Relaxed crystal structures

NbVO4 (P21/c), relaxed in r2SCAN+U:
{"group": "P2_1/c", "cell": {"a": 4.9, "b": 4.533, "c": 11.703, "beta": 90.09}, "sites": [["Nb", "4e", 0.2459, 0.0044, 0.3275], ["V", "4e", 0.2524, 0.0005, 0.0654], ["O", "4e", 0.0723, 0.7428, 0.691], ["O", "4e", 0.0869, 0.735, 0.4375], ["O", "4e", 0.4183, 0.2476, 0.4377], ["O", "4e", 0.4249, 0.2166, 0.192]]}

Li9V21O40 (I-4), relaxed in r2SCAN+U:
{"group": "I-4", "cell": {"a": 13.185, "c": 8.185}, "sites": [["Li", "2a", 0, 0, 0], ["Li", "8g", 0.0989, 0.1982, 0.7499], ["Li", "8g", 0.1007, 0.7013, 0.5033], ["V", "2c", 0, 0.5, 0.25], ["V", "8g", 0.0056, 0.2439, 0.1319], ["V", "8g", 0.0486, 0.6022, 0.8678], ["V", "8g", 0.0501, 0.1009, 0.3743], ["V", "8g", 0.149, 0.7937, 0.8814], ["V", "8g", 0.1547, 0.2981, 0.3717], ["O", "8g", 0.0063, 0.7455, 0.8947], ["O", "8g", 0.0099, 0.2486, 0.3626], ["O", "8g", 0.0398, 0.5931, 0.6321], ["O", "8g", 0.0474, 0.0892, 0.6124], ["O", "8g", 0.0609, 0.1058, 0.1355], ["O", "8g", 0.0533, 0.6085, 0.1205], ["O", "8g", 0.1401, 0.7928, 0.1191], ["O", "8g", 0.1478, 0.2872, 0.1295], ["O", "8g", 0.1594, 0.308, 0.6181], ["O", "8g", 0.1554, 0.8083, 0.6375]]}

Sc3VO6 (Ibca), relaxed in r2SCAN+U:
{"group": "Ibca", "cell": {"a": 9.671, "b": 9.799, "c": 9.729}, "sites": [["V", "8b", 0.25, 0.25, 0.25], ["Sc", "8c", 0.963, 0, 0.25], ["Sc", "8d", 0.25, 0.9627, 0], ["Sc", "8e", 0, 0.25, 0.9613], ["O", "16f", 0.3926, 0.1525, 0.3841], ["O", "16f", 0.3774, 0.3871, 0.1611], ["O", "16f", 0.1591, 0.3786, 0.3863]]}

Cr3VO6 (R3), relaxed in r2SCAN+U:
{"group": "R3", "cell": {"a": 4.983, "c": 13.71}, "sites": [["Cr", "3a", 0, 0, 0], ["Cr", "3a", 0, 0, 0.1955], ["Cr", "3a", 0, 0, 0.5008], ["V", "3a", 0, 0, 0.699], ["O", "9b", 0.0005, 0.6941, 0.5976], ["O", "9b", 0.0046, 0.3067, 0.0984]]}
